Relaxed crystal structures

Pd3InH (Pm-3m), relaxed in r2SCAN:
{"group": "Pm-3m", "cell": {"a": 4.044}, "sites": [["Pd", "3c", 0, 0.5, 0.5], ["In", "1a", 0, 0, 0], ["H", "1b", 0.5, 0.5, 0.5]]}

ScCoH3 (Pm-3m), relaxed in r2SCAN:
{"group": "Pm-3m", "cell": {"a": 3.326}, "sites": [["Sc", "1a", 0, 0, 0], ["Co", "1b", 0.5, 0.5, 0.5], ["H", "3c", 0, 0.5, 0.5]]}

YbNiH3 (Pm-3m), relaxed in r2SCAN:
{"group": "Pm-3m", "cell": {"a": 3.487}, "sites": [["Yb", "1a", 0, 0, 0], ["Ni", "1b", 0.5, 0.5, 0.5], ["H", "3c", 0, 0.5, 0.5]]}

SrNiH3 (Pm-3m), relaxed in r2SCAN:
{"group": "Pm-3m", "cell": {"a": 3.655}, "sites": [["Sr", "1a", 0, 0, 0], ["Ni", "1b", 0.5, 0.5, 0.5], ["H", "3c", 0, 0.5, 0.5]]}
